Relaxed structures from a DFT study of W at the coincidence interface of Mo(110) with N-terminated wurtzite AlN(000-1)

They can include metastable forms and reference structures, such as a clean host or a free molecule. Learned potentials proposed many of the starting structures, and made any amorphous part.

A periodic cell (Al40Mo71N40W), relaxed in r2SCAN with the first 32 atoms held:
152
Lattice="-2.7286 7.7175 0 -10.9142 0 0 -1.0442 -0.6612 23.7837" pbc="T T T"
N -10.884 4.419 20.343
N -5.427 4.419 20.343
N -8.123 -0.19 20.369
N -2.667 -0.19 20.369
N -10.875 1.337 20.422
N -5.418 1.337 20.422
N -8.164 2.907 20.392
N -2.707 2.907 20.392
N -13.583 5.993 20.377
N -8.126 5.993 20.377
Al -9.059 1.349 21.027
Al -3.602 1.349 21.027
Al -11.819 2.879 21.017
Al -6.362 2.879 21.017
Al -9.093 4.477 21.002
Al -3.636 4.477 21.002
Al -11.752 5.965 21.004
Al -6.295 5.965 21.004
Al -11.789 -0.212 21.061
Al -6.333 -0.212 21.061
Mo -10.664 1.088 23.52
Mo -5.207 1.088 23.52
Mo -7.94 1.014 23.633
Mo -2.483 1.014 23.633
Mo -8.805 3.602 23.628
Mo -3.348 3.602 23.628
Mo -9.786 6.134 23.608
Mo -4.329 6.134 23.608
Mo -11.526 3.683 23.651
Mo -6.069 3.683 23.651
Mo -12.526 6.201 23.652
Mo -7.07 6.201 23.652
Mo -10.524 0.441 2.018
Mo -7.807 0.434 1.996
Mo -5.068 0.441 2.018
Mo -2.35 0.434 1.996
Mo -11.417 2.994 2.007
Mo -8.706 2.99 2.015
Mo -5.96 2.994 2.007
Mo -3.249 2.99 2.015
Mo -12.348 5.568 2.028
Mo -9.604 5.584 2.037
Mo -6.891 5.568 2.029
Mo -4.146 5.584 2.037
Mo -9.607 1.714 4.237
Mo -6.884 1.719 4.25
Mo -4.15 1.714 4.237
Mo -1.427 1.719 4.249
Mo -7.793 4.29 4.245
Mo -2.336 4.29 4.245
Mo -11.434 6.865 4.249
Mo -8.706 6.868 4.241
Mo -5.977 6.865 4.248
Mo -3.249 6.868 4.241
Mo -10.517 4.287 4.253
Mo -5.06 4.287 4.253
Mo -10.518 0.436 6.483
Mo -7.79 0.435 6.477
Mo -5.063 0.436 6.483
Mo -2.333 0.435 6.473
Mo -11.431 3.008 6.452
Mo -8.699 3.008 6.487
Mo -5.973 3.008 6.455
Mo -3.242 3.009 6.485
Mo -12.336 5.576 6.47
Mo -9.613 5.579 6.481
Mo -6.878 5.574 6.469
Mo -4.156 5.579 6.479
Mo -9.635 1.727 8.69
Mo -6.907 1.714 8.725
Mo -4.177 1.727 8.691
Mo -1.45 1.716 8.717
Mo -10.513 4.309 8.697
Mo -7.786 4.289 8.687
Mo -5.056 4.307 8.698
Mo -2.329 4.291 8.685
Mo -11.403 6.883 8.728
Mo -8.678 6.853 8.704
Mo -5.946 6.883 8.72
Mo -3.222 6.854 8.704
Mo -10.559 0.413 10.886
Mo -5.103 0.406 10.883
Mo -7.74 0.474 10.862
W -2.289 0.473 10.857
Mo -11.538 3.006 10.907
Mo -8.831 2.999 10.895
Mo -6.079 3.007 10.905
Mo -3.364 2.998 10.894
Mo -9.542 5.507 10.899
Mo -4.089 5.519 10.896
Mo -12.196 5.614 10.884
Mo -6.735 5.619 10.889
N -3.568 1.332 12.749
N -6.371 -0.178 12.819
N -0.925 -0.172 12.815
N -9.038 1.339 12.757
N -9.085 4.41 12.878
N -3.628 4.409 12.875
N -11.774 2.901 13.032
N -6.317 2.895 13.029
N -6.382 5.945 13.023
N -11.837 5.954 13.013
Al -8.174 -0.217 13.5
Al -2.72 -0.227 13.508
Al -10.872 1.361 13.49
Al -5.414 1.355 13.487
Al -8.113 2.889 13.529
Al -2.653 2.892 13.529
Al -10.879 4.433 13.529
Al -5.422 4.426 13.53
Al -13.634 5.969 13.483
Al -8.178 5.967 13.49
N -8.144 -0.181 15.385
N -2.688 -0.182 15.389
N -10.855 1.331 15.38
N -5.395 1.33 15.378
N -8.155 2.886 15.405
N -2.698 2.885 15.405
N -10.866 4.436 15.428
N -5.408 4.434 15.429
N -13.629 5.983 15.381
N -8.171 5.981 15.387
Al -6.339 -0.194 15.995
Al -0.882 -0.194 15.997
Al -9.068 1.346 16.014
Al -3.611 1.346 16.016
Al -11.788 2.882 15.987
Al -6.331 2.881 15.987
Al -9.07 4.438 16.009
Al -3.613 4.439 16.008
Al -11.806 5.982 15.974
Al -6.349 5.979 15.977
N -11.799 -0.19 17.881
N -6.342 -0.189 17.881
N -9.08 1.351 17.9
N -3.623 1.351 17.901
N -11.807 2.875 17.884
N -6.35 2.875 17.884
N -9.068 4.441 17.892
N -3.61 4.441 17.891
N -11.804 5.987 17.868
N -6.346 5.986 17.869
Al -8.145 -0.194 18.486
Al -2.688 -0.195 18.486
Al -10.883 1.341 18.51
Al -5.426 1.341 18.51
Al -8.157 2.898 18.497
Al -2.7 2.898 18.497
Al -10.887 4.432 18.462
Al -5.43 4.432 18.462
Al -13.602 5.988 18.488
Al -8.145 5.988 18.487

A periodic cell (Al40Mo71N40W), relaxed in r2SCAN with the first 32 atoms held:
152
Lattice="-2.7286 7.7175 0 -10.9142 0 0 -1.0442 -0.6612 23.7837" pbc="T T T"
N -10.884 4.419 20.343
N -5.427 4.419 20.343
N -8.123 -0.19 20.369
N -2.667 -0.19 20.369
N -10.875 1.337 20.422
N -5.418 1.337 20.422
N -8.164 2.907 20.392
N -2.707 2.907 20.392
N -13.583 5.993 20.377
N -8.126 5.993 20.377
Al -9.059 1.349 21.027
Al -3.602 1.349 21.027
Al -11.819 2.879 21.017
Al -6.362 2.879 21.017
Al -9.093 4.477 21.002
Al -3.636 4.477 21.002
Al -11.752 5.965 21.004
Al -6.295 5.965 21.004
Al -11.789 -0.212 21.061
Al -6.333 -0.212 21.061
Mo -10.664 1.088 23.52
Mo -5.207 1.088 23.52
Mo -7.94 1.014 23.633
Mo -2.483 1.014 23.633
Mo -8.805 3.602 23.628
Mo -3.348 3.602 23.628
Mo -9.786 6.134 23.608
Mo -4.329 6.134 23.608
Mo -11.526 3.683 23.651
Mo -6.069 3.683 23.651
Mo -12.526 6.201 23.652
Mo -7.07 6.201 23.652
Mo -10.528 0.437 2.017
Mo -7.81 0.43 1.996
Mo -5.07 0.437 2.018
Mo -2.353 0.431 1.996
Mo -11.419 2.991 2.007
Mo -8.709 2.986 2.016
Mo -5.962 2.991 2.007
Mo -3.251 2.987 2.016
Mo -12.35 5.565 2.028
Mo -9.606 5.581 2.036
Mo -6.893 5.565 2.029
Mo -4.149 5.581 2.037
Mo -9.611 1.709 4.236
Mo -6.888 1.714 4.25
Mo -4.154 1.709 4.237
Mo -7.796 4.284 4.244
Mo -2.339 4.284 4.244
Mo -11.439 6.86 4.247
Mo -8.71 6.863 4.242
Mo -5.981 6.86 4.249
Mo -3.253 6.863 4.241
Mo -1.431 1.714 4.25
Mo -10.522 4.282 4.253
Mo -5.064 4.282 4.254
Mo -10.526 0.429 6.485
Mo -7.796 0.427 6.475
Mo -5.068 0.428 6.482
Mo -2.338 0.427 6.477
Mo -11.437 3 6.454
Mo -8.706 3.002 6.484
Mo -5.98 3 6.451
Mo -3.247 3 6.486
Mo -12.342 5.568 6.47
Mo -9.62 5.571 6.479
Mo -6.885 5.569 6.47
Mo -4.163 5.572 6.478
Mo -9.644 1.716 8.689
Mo -6.918 1.705 8.714
Mo -4.187 1.719 8.689
Mo -1.459 1.707 8.726
Mo -10.519 4.3 8.696
Mo -7.792 4.28 8.685
Mo -5.062 4.299 8.694
Mo -2.335 4.281 8.684
Mo -8.686 6.845 8.704
Mo -3.229 6.845 8.705
Mo -11.412 6.874 8.724
Mo -5.955 6.875 8.728
Mo -10.587 0.393 10.88
Mo -5.137 0.411 10.88
Mo -7.744 0.469 10.865
Mo -2.283 0.463 10.867
Mo -11.538 3.001 10.903
Mo -8.832 2.989 10.892
W -6.087 2.998 10.922
Mo -3.388 2.978 10.898
Mo -9.559 5.502 10.896
Mo -4.099 5.487 10.896
Mo -12.202 5.605 10.88
Mo -6.746 5.599 10.879
N -6.367 -0.171 12.826
N -0.908 -0.17 12.826
N -9.029 1.344 12.763
N -3.569 1.343 12.764
N -9.081 4.414 12.876
N -3.621 4.415 12.882
N -11.77 2.901 13.026
N -6.306 2.903 13.014
N -11.83 5.955 13.01
N -6.375 5.958 13.013
Al -8.169 -0.214 13.504
Al -2.71 -0.213 13.505
Al -10.865 1.363 13.49
Al -5.402 1.357 13.491
Al -8.11 2.893 13.525
Al -2.649 2.893 13.53
Al -10.875 4.433 13.528
Al -5.414 4.442 13.53
Al -13.627 5.975 13.486
Al -8.172 5.974 13.485
N -8.141 -0.179 15.387
N -2.683 -0.179 15.388
N -10.849 1.336 15.382
N -5.393 1.337 15.38
N -8.147 2.889 15.401
N -2.693 2.889 15.407
N -10.862 4.438 15.427
N -5.406 4.437 15.426
N -13.623 5.985 15.385
N -8.166 5.985 15.384
Al -6.335 -0.191 15.995
Al -0.877 -0.191 15.995
Al -9.063 1.35 16.013
Al -3.606 1.35 16.015
Al -11.784 2.885 15.988
Al -6.327 2.885 15.991
Al -9.065 4.442 16.006
Al -3.608 4.442 16.008
Al -11.802 5.984 15.976
Al -6.346 5.984 15.976
N -11.797 -0.188 17.881
N -6.34 -0.188 17.88
N -9.077 1.353 17.9
N -3.621 1.353 17.901
N -11.805 2.877 17.885
N -6.348 2.877 17.886
N -9.065 4.443 17.89
N -3.609 4.443 17.891
N -11.801 5.989 17.869
N -6.344 5.988 17.869
Al -8.142 -0.193 18.485
Al -2.686 -0.193 18.486
Al -10.881 1.343 18.509
Al -5.424 1.343 18.51
Al -8.156 2.9 18.497
Al -2.698 2.9 18.497
Al -10.885 4.434 18.462
Al -5.428 4.434 18.463
Al -13.6 5.99 18.487
Al -8.143 5.99 18.487

A slab (Al40Mo72N40W, net moment 2.5 μB), relaxed in r2SCAN with the first 32 atoms held:
153
Lattice="-2.7286 7.7175 0 -10.9142 0 0 0 0 34.56" pbc="T T F"
N -8.164 2.907 13.831
N -2.707 2.907 13.831
N -10.884 4.419 13.782
N -5.427 4.419 13.782
N -8.126 5.993 13.817
N -2.669 5.993 13.817
N -10.852 7.528 13.809
N -5.396 7.528 13.809
N -10.875 1.337 13.861
N -5.418 1.337 13.861
Al -9.093 4.477 14.441
Al -3.636 4.477 14.441
Al -11.752 5.965 14.443
Al -6.295 5.965 14.443
Al -9.059 1.349 14.467
Al -3.602 1.349 14.467
Al -11.819 2.879 14.457
Al -6.362 2.879 14.457
Al -9.062 7.506 14.5
Al -3.604 7.506 14.5
Mo -10.664 1.088 16.959
Mo -5.207 1.088 16.959
Mo -9.786 6.134 17.048
Mo -4.329 6.134 17.048
Mo -7.94 1.014 17.072
Mo -2.483 1.014 17.072
Mo -8.805 3.602 17.067
Mo -3.348 3.602 17.067
Mo -11.526 3.683 17.09
Mo -6.069 3.683 17.09
Mo -12.526 6.201 17.091
Mo -7.07 6.201 17.091
W -9.966 6 5.429
N -9.142 4.581 6.266
N -11.618 6 6.252
N -9.144 7.429 6.259
N -9.119 1.437 6.464
N -11.84 2.873 6.483
N -6.373 2.894 6.474
N -3.598 4.405 6.535
N -6.292 5.965 6.464
N -3.573 7.518 6.527
N -3.637 1.297 6.601
Al -10.907 1.365 6.875
Al -5.461 1.427 6.906
Al -8.119 2.867 6.88
Al -2.675 2.896 6.933
Al -5.412 4.414 6.854
Al -2.79 5.964 6.905
Al -5.352 7.449 6.905
Al -8.305 0.017 7.083
Al -10.991 4.257 7.103
Al -7.917 5.994 7.084
N -5.435 1.307 8.83
N -8.172 2.95 8.845
N -2.626 5.971 8.841
N -10.867 1.362 8.902
N -2.704 2.864 8.903
N -5.406 4.434 8.892
N -10.868 4.457 8.924
N -8.163 5.989 8.902
N -10.869 7.536 8.903
N -5.413 7.529 8.889
Al -3.618 1.332 9.428
Al -9.094 1.407 9.426
Al -11.823 2.854 9.434
Al -6.343 2.902 9.359
Al -3.604 4.431 9.376
Al -6.296 5.975 9.418
Al -3.59 7.529 9.366
Al -9.062 4.444 9.481
Al -11.8 5.994 9.48
Al -9.066 7.532 9.472
N -6.354 2.873 11.322
N -3.608 4.449 11.329
N -6.346 5.983 11.339
N -3.607 7.52 11.323
N -3.632 1.348 11.358
N -9.07 1.362 11.353
N -11.811 2.887 11.359
N -9.072 4.449 11.367
N -11.794 5.992 11.363
N -9.07 7.527 11.357
Al -10.884 1.338 11.897
Al -5.425 1.352 11.92
Al -8.148 2.901 11.911
Al -2.71 2.903 11.895
Al -10.89 4.429 11.899
Al -5.422 4.426 11.859
Al -8.136 5.992 11.915
Al -2.698 5.988 11.899
Al -10.874 7.539 11.914
Al -5.408 7.525 11.886
Mo -9.752 2.328 19.232
Mo -7.005 2.326 19.227
Mo -4.295 2.329 19.232
Mo -1.548 2.326 19.227
Mo -7.94 4.907 19.247
Mo -2.483 4.907 19.247
Mo -11.583 7.488 19.215
Mo -8.84 7.492 19.232
Mo -6.125 7.488 19.215
Mo -3.383 7.492 19.232
Mo -10.651 4.918 19.255
Mo -5.194 4.918 19.255
Mo -10.659 1.049 21.461
Mo -5.201 1.049 21.461
Mo -7.931 1.052 21.462
Mo -2.474 1.052 21.461
Mo -11.569 3.624 21.467
Mo -8.837 3.618 21.465
Mo -6.112 3.624 21.467
Mo -3.38 3.618 21.465
Mo -12.481 6.197 21.468
Mo -9.754 6.201 21.463
Mo -7.024 6.197 21.468
Mo -4.297 6.201 21.463
Mo -9.749 2.339 23.698
Mo -7.021 2.336 23.695
Mo -4.291 2.339 23.698
Mo -1.564 2.336 23.695
Mo -10.66 4.907 23.699
Mo -7.932 4.913 23.697
Mo -5.202 4.907 23.699
Mo -2.475 4.913 23.697
Mo -11.569 7.483 23.697
Mo -8.842 7.483 23.697
Mo -6.112 7.483 23.697
Mo -3.385 7.483 23.697
Mo -10.66 1.052 25.939
Mo -7.931 1.051 25.94
Mo -5.203 1.052 25.939
Mo -2.474 1.051 25.94
Mo -11.57 3.625 25.939
Mo -8.84 3.622 25.939
Mo -6.112 3.625 25.939
Mo -3.383 3.622 25.939
Mo -12.48 6.196 25.938
Mo -9.75 6.197 25.939
Mo -7.022 6.196 25.938
Mo -4.293 6.197 25.939
Mo -9.751 2.34 28.064
Mo -7.021 2.338 28.064
Mo -4.293 2.34 28.064
Mo -1.564 2.338 28.064
Mo -10.659 4.909 28.063
Mo -7.931 4.911 28.064
Mo -5.202 4.909 28.063
Mo -2.474 4.911 28.064
Mo -11.57 7.483 28.063
Mo -8.84 7.481 28.063
Mo -6.113 7.483 28.063
Mo -3.383 7.481 28.063

A slab (Al40Mo71N40W, net moment 6.3 μB), relaxed in r2SCAN with the first 32 atoms held:
152
Lattice="-2.7286 7.7175 0 -10.9142 0 0 0 0 34.56" pbc="T T F"
N -8.164 2.907 13.831
N -2.707 2.907 13.831
N -10.884 4.419 13.782
N -5.427 4.419 13.782
N -8.126 5.993 13.817
N -2.669 5.993 13.817
N -10.852 7.528 13.809
N -5.396 7.528 13.809
N -10.875 1.337 13.861
N -5.418 1.337 13.861
Al -9.093 4.477 14.441
Al -3.636 4.477 14.441
Al -11.752 5.965 14.443
Al -6.295 5.965 14.443
Al -9.059 1.349 14.467
Al -3.602 1.349 14.467
Al -11.819 2.879 14.457
Al -6.362 2.879 14.457
Al -9.062 7.506 14.5
Al -3.604 7.506 14.5
Mo -10.664 1.088 16.959
Mo -5.207 1.088 16.959
Mo -9.786 6.134 17.048
Mo -4.329 6.134 17.048
Mo -7.94 1.014 17.072
Mo -2.483 1.014 17.072
Mo -8.805 3.602 17.067
Mo -3.348 3.602 17.067
Mo -11.526 3.683 17.09
Mo -6.069 3.683 17.09
Mo -12.526 6.201 17.091
Mo -7.07 6.201 17.091
N -11.808 2.896 6.503
N -6.351 2.896 6.503
N -9.079 7.529 6.5
N -3.622 7.528 6.499
N -9.083 1.353 6.619
N -3.626 1.353 6.619
N -9.078 4.442 6.627
N -3.621 4.442 6.627
N -11.805 5.981 6.627
N -6.348 5.981 6.627
Al -10.947 1.353 6.898
Al -5.49 1.353 6.898
Al -8.089 2.896 6.956
Al -2.632 2.896 6.956
Al -10.915 4.376 6.963
Al -5.458 4.376 6.963
Al -8.186 6.047 6.955
Al -2.729 6.047 6.955
Al -10.816 7.528 6.954
Al -5.359 7.528 6.953
N -10.86 1.353 8.888
N -5.403 1.353 8.888
N -8.158 2.894 8.902
N -2.701 2.894 8.902
N -10.865 4.452 8.907
N -5.407 4.452 8.907
N -8.134 5.968 8.897
N -2.677 5.968 8.897
N -10.886 7.531 8.899
N -5.428 7.531 8.899
Al -9.081 1.353 9.441
Al -3.623 1.353 9.442
Al -11.793 2.887 9.399
Al -6.336 2.887 9.399
Al -9.064 4.439 9.443
Al -3.607 4.439 9.443
Al -11.794 5.987 9.441
Al -6.337 5.987 9.441
Al -9.06 7.531 9.393
Al -3.603 7.532 9.393
N -11.809 2.884 11.345
N -6.352 2.884 11.345
N -9.069 7.527 11.333
N -3.612 7.527 11.333
N -9.077 1.354 11.369
N -3.62 1.354 11.369
N -9.072 4.445 11.358
N -3.615 4.445 11.358
N -11.799 5.987 11.354
N -6.342 5.987 11.354
Al -10.883 1.344 11.901
Al -5.426 1.344 11.902
Al -8.156 2.901 11.903
Al -2.699 2.901 11.903
Al -10.887 4.431 11.88
Al -5.429 4.43 11.88
Al -8.147 5.992 11.896
Al -2.69 5.992 11.896
Al -10.867 7.529 11.895
Al -5.41 7.529 11.895
Mo -9.752 2.328 19.231
Mo -7.005 2.326 19.226
Mo -4.295 2.329 19.231
Mo -1.548 2.326 19.226
Mo -7.94 4.907 19.246
Mo -2.483 4.907 19.246
Mo -11.582 7.488 19.214
Mo -8.84 7.492 19.232
Mo -6.125 7.488 19.214
Mo -3.383 7.492 19.231
Mo -10.652 4.918 19.253
Mo -5.194 4.918 19.253
Mo -10.659 1.049 21.461
Mo -5.201 1.049 21.461
Mo -7.93 1.051 21.462
Mo -2.473 1.052 21.46
Mo -11.569 3.624 21.467
Mo -8.838 3.617 21.463
Mo -6.112 3.624 21.467
Mo -3.381 3.618 21.465
Mo -12.481 6.197 21.468
Mo -9.754 6.201 21.463
Mo -7.024 6.197 21.466
Mo -4.297 6.2 21.463
Mo -9.748 2.338 23.698
Mo -7.021 2.334 23.695
Mo -4.291 2.34 23.698
Mo -1.564 2.336 23.696
Mo -10.661 4.907 23.699
Mo -7.932 4.912 23.696
Mo -5.203 4.907 23.7
Mo -2.475 4.913 23.698
Mo -11.57 7.483 23.697
Mo -8.842 7.483 23.697
Mo -6.112 7.484 23.696
Mo -3.384 7.484 23.696
Mo -10.659 1.052 25.939
Mo -7.931 1.051 25.941
Mo -5.203 1.052 25.939
Mo -2.475 1.05 25.942
Mo -11.571 3.625 25.939
Mo -8.839 3.623 25.941
Mo -6.113 3.624 25.939
Mo -3.383 3.621 25.94
Mo -12.48 6.196 25.938
Mo -9.752 6.195 25.939
W -7.022 6.196 25.935
Mo -4.291 6.198 25.939
Mo -9.751 2.339 28.064
Mo -7.02 2.334 28.066
Mo -4.294 2.343 28.066
Mo -1.564 2.338 28.064
Mo -10.662 4.91 28.064
Mo -7.932 4.908 28.073
Mo -5.206 4.911 28.062
Mo -2.474 4.91 28.067
Mo -11.571 7.483 28.066
Mo -8.837 7.478 28.062
Mo -6.113 7.485 28.072
Mo -3.38 7.479 28.064

A slab (Al40Mo72N40W, net moment 2.4 μB), relaxed in r2SCAN with the first 32 atoms held:
153
Lattice="-2.7286 7.7175 0 -10.9142 0 0 0 0 34.56" pbc="T T F"
N -8.164 2.907 13.831
N -2.707 2.907 13.831
N -10.884 4.419 13.782
N -5.427 4.419 13.782
N -8.126 5.993 13.817
N -2.669 5.993 13.817
N -10.852 7.528 13.809
N -5.396 7.528 13.809
N -10.875 1.337 13.861
N -5.418 1.337 13.861
Al -9.093 4.477 14.441
Al -3.636 4.477 14.441
Al -11.752 5.965 14.443
Al -6.295 5.965 14.443
Al -9.059 1.349 14.467
Al -3.602 1.349 14.467
Al -11.819 2.879 14.457
Al -6.362 2.879 14.457
Al -9.062 7.506 14.5
Al -3.604 7.506 14.5
Mo -10.664 1.088 16.959
Mo -5.207 1.088 16.959
Mo -9.786 6.134 17.048
Mo -4.329 6.134 17.048
Mo -7.94 1.014 17.072
Mo -2.483 1.014 17.072
Mo -8.805 3.602 17.067
Mo -3.348 3.602 17.067
Mo -11.526 3.683 17.09
Mo -6.069 3.683 17.09
Mo -12.526 6.201 17.091
Mo -7.07 6.201 17.091
W -9.984 2.905 5.43
N -9.151 1.491 6.262
N -11.641 2.91 6.267
N -9.159 4.329 6.255
N -6.296 2.875 6.47
N -3.58 4.427 6.519
N -11.844 6.064 6.475
N -9.098 7.521 6.484
N -3.653 7.503 6.467
N -3.587 1.317 6.596
N -6.365 5.922 6.552
Al -5.463 1.33 6.897
Al -2.738 2.926 6.928
Al -5.382 4.401 6.873
Al -2.722 5.99 6.865
Al -8.126 6.071 6.894
Al -5.4 7.426 6.92
Al -10.845 7.498 6.884
Al -10.995 1.163 7.104
Al -7.925 2.927 7.082
Al -11.01 4.653 7.09
N -2.631 2.869 8.847
N -8.185 5.938 8.837
N -10.9 7.586 8.847
N -5.386 1.344 8.882
N -10.864 1.369 8.919
N -8.163 2.901 8.906
N -10.876 4.44 8.911
N -5.407 4.424 8.902
N -2.688 5.991 8.899
N -5.43 7.521 8.894
Al -3.601 1.34 9.428
Al -6.295 2.885 9.421
Al -3.599 4.441 9.366
Al -11.825 6.038 9.417
Al -6.351 5.959 9.368
Al -9.069 7.528 9.358
Al -3.634 7.493 9.432
Al -9.065 1.358 9.487
Al -11.799 2.894 9.489
Al -9.068 4.448 9.477
N -3.607 4.434 11.327
N -11.791 5.995 11.336
N -6.352 5.983 11.322
N -9.071 7.522 11.312
N -3.614 7.532 11.349
N -9.08 1.358 11.379
N -3.616 1.358 11.358
N -11.805 2.887 11.376
N -6.356 2.875 11.351
N -9.076 4.441 11.363
Al -10.886 1.338 11.934
Al -5.424 1.337 11.897
Al -8.151 2.903 11.923
Al -2.711 2.903 11.915
Al -10.888 4.444 11.898
Al -5.424 4.434 11.859
Al -8.141 5.996 11.895
Al -2.69 5.982 11.883
Al -10.859 7.527 11.902
Al -5.422 7.521 11.889
Mo -9.752 2.329 19.232
Mo -7.005 2.326 19.227
Mo -4.294 2.329 19.232
Mo -1.548 2.326 19.227
Mo -7.939 4.907 19.247
Mo -2.482 4.907 19.247
Mo -11.582 7.488 19.215
Mo -8.84 7.492 19.232
Mo -6.125 7.488 19.215
Mo -3.383 7.492 19.232
Mo -10.651 4.918 19.255
Mo -5.194 4.918 19.254
Mo -10.658 1.05 21.461
Mo -5.201 1.049 21.461
Mo -7.93 1.052 21.461
Mo -2.473 1.052 21.461
Mo -11.569 3.624 21.467
Mo -8.837 3.618 21.465
Mo -6.112 3.624 21.467
Mo -3.38 3.618 21.465
Mo -12.481 6.197 21.468
Mo -9.754 6.201 21.463
Mo -7.024 6.197 21.468
Mo -4.297 6.201 21.463
Mo -9.748 2.339 23.698
Mo -7.021 2.336 23.695
Mo -4.291 2.339 23.698
Mo -1.564 2.336 23.695
Mo -10.659 4.907 23.699
Mo -7.932 4.913 23.697
Mo -5.202 4.907 23.699
Mo -2.475 4.913 23.697
Mo -11.569 7.484 23.697
Mo -8.842 7.483 23.697
Mo -6.112 7.484 23.697
Mo -3.385 7.483 23.697
Mo -10.66 1.052 25.939
Mo -7.931 1.051 25.94
Mo -5.203 1.052 25.939
Mo -2.474 1.051 25.94
Mo -11.569 3.625 25.939
Mo -8.84 3.622 25.939
Mo -6.112 3.625 25.939
Mo -3.383 3.622 25.939
Mo -12.479 6.196 25.938
Mo -9.75 6.197 25.939
Mo -7.022 6.196 25.938
Mo -4.293 6.197 25.939
Mo -9.751 2.34 28.064
Mo -7.021 2.338 28.064
Mo -4.293 2.34 28.064
Mo -1.564 2.338 28.064
Mo -10.659 4.909 28.063
Mo -7.931 4.911 28.064
Mo -5.202 4.909 28.063
Mo -2.474 4.911 28.064
Mo -11.57 7.483 28.063
Mo -8.84 7.481 28.063
Mo -6.113 7.483 28.063
Mo -3.383 7.481 28.063

A slab (Al40Mo71N40W, net moment 6.3 μB), relaxed in r2SCAN with the first 32 atoms held:
152
Lattice="-2.7286 7.7175 0 -10.9142 0 0 0 0 34.56" pbc="T T F"
N -8.164 2.907 13.831
N -2.707 2.907 13.831
N -10.884 4.419 13.782
N -5.427 4.419 13.782
N -8.126 5.993 13.817
N -2.669 5.993 13.817
N -10.852 7.528 13.809
N -5.396 7.528 13.809
N -10.875 1.337 13.861
N -5.418 1.337 13.861
Al -9.093 4.477 14.441
Al -3.636 4.477 14.441
Al -11.752 5.965 14.443
Al -6.295 5.965 14.443
Al -9.059 1.349 14.467
Al -3.602 1.349 14.467
Al -11.819 2.879 14.457
Al -6.362 2.879 14.457
Al -9.062 7.506 14.5
Al -3.604 7.506 14.5
Mo -10.664 1.088 16.959
Mo -5.207 1.088 16.959
Mo -9.786 6.134 17.048
Mo -4.329 6.134 17.048
Mo -7.94 1.014 17.072
Mo -2.483 1.014 17.072
Mo -8.805 3.602 17.067
Mo -3.348 3.602 17.067
Mo -11.526 3.683 17.09
Mo -6.069 3.683 17.09
Mo -12.526 6.201 17.091
Mo -7.07 6.201 17.091
N -11.808 2.896 6.503
N -6.351 2.896 6.503
N -9.079 7.529 6.5
N -3.622 7.529 6.5
N -9.082 1.353 6.619
N -3.625 1.353 6.619
N -9.078 4.442 6.627
N -3.621 4.443 6.627
N -11.805 5.981 6.627
N -6.347 5.981 6.627
Al -10.946 1.353 6.897
Al -5.489 1.354 6.898
Al -8.089 2.897 6.956
Al -2.632 2.897 6.956
Al -10.915 4.376 6.963
Al -5.458 4.376 6.963
Al -8.186 6.047 6.955
Al -2.728 6.047 6.956
Al -10.816 7.528 6.954
Al -5.359 7.528 6.954
N -10.86 1.353 8.888
N -5.403 1.353 8.888
N -8.159 2.894 8.902
N -2.702 2.893 8.902
N -10.864 4.452 8.907
N -5.407 4.452 8.907
N -8.134 5.968 8.897
N -2.677 5.968 8.897
N -10.886 7.531 8.899
N -5.429 7.531 8.899
Al -9.081 1.353 9.442
Al -3.623 1.353 9.442
Al -11.793 2.887 9.399
Al -6.336 2.887 9.399
Al -9.064 4.439 9.443
Al -3.607 4.439 9.443
Al -11.794 5.987 9.441
Al -6.337 5.987 9.441
Al -9.06 7.531 9.393
Al -3.603 7.532 9.393
N -11.809 2.884 11.345
N -6.352 2.884 11.345
N -9.069 7.527 11.333
N -3.612 7.527 11.333
N -9.077 1.354 11.369
N -3.62 1.354 11.369
N -9.072 4.445 11.358
N -3.615 4.445 11.358
N -11.799 5.987 11.354
N -6.342 5.987 11.354
Al -10.883 1.344 11.901
Al -5.426 1.344 11.902
Al -8.156 2.901 11.903
Al -2.699 2.901 11.903
Al -10.887 4.431 11.88
Al -5.429 4.431 11.88
Al -8.147 5.992 11.896
Al -2.69 5.992 11.896
Al -10.867 7.529 11.895
Al -5.41 7.529 11.895
Mo -9.751 2.329 19.231
Mo -7.005 2.326 19.226
Mo -4.294 2.329 19.231
Mo -1.548 2.326 19.226
Mo -7.939 4.907 19.246
Mo -2.482 4.907 19.246
Mo -11.583 7.488 19.214
Mo -8.84 7.492 19.232
Mo -6.125 7.489 19.214
Mo -3.383 7.492 19.231
Mo -10.651 4.918 19.253
Mo -5.194 4.918 19.253
Mo -10.659 1.05 21.461
Mo -5.201 1.05 21.46
Mo -7.931 1.052 21.461
Mo -2.473 1.051 21.461
Mo -11.569 3.624 21.466
Mo -8.837 3.618 21.464
Mo -6.112 3.624 21.467
Mo -3.38 3.618 21.464
Mo -12.481 6.198 21.467
Mo -9.754 6.201 21.462
Mo -7.024 6.197 21.467
Mo -4.296 6.2 21.463
Mo -9.748 2.339 23.698
Mo -7.021 2.337 23.694
Mo -4.291 2.34 23.697
Mo -1.564 2.336 23.697
Mo -10.66 4.907 23.698
Mo -7.931 4.913 23.697
Mo -5.202 4.907 23.7
Mo -2.474 4.913 23.699
Mo -11.57 7.484 23.695
Mo -8.842 7.484 23.692
Mo -6.111 7.483 23.695
Mo -3.385 7.484 23.698
Mo -10.66 1.051 25.94
Mo -7.932 1.052 25.941
Mo -5.202 1.052 25.931
Mo -2.474 1.051 25.94
Mo -11.57 3.624 25.938
Mo -8.839 3.622 25.941
Mo -6.113 3.625 25.941
Mo -3.382 3.624 25.938
Mo -12.479 6.196 25.938
Mo -9.751 6.196 25.931
Mo -7.021 6.195 25.938
Mo -4.293 6.197 25.94
W -8.84 7.481 28.049
Mo -9.755 2.345 28.064
Mo -7.02 2.329 28.071
Mo -4.3 2.329 28.069
Mo -1.563 2.341 28.064
Mo -10.652 4.92 28.068
Mo -7.932 4.919 28.071
Mo -5.197 4.904 28.063
Mo -2.475 4.907 28.064
Mo -11.562 7.487 28.07
Mo -6.12 7.479 28.07
Mo -3.383 7.481 28.061
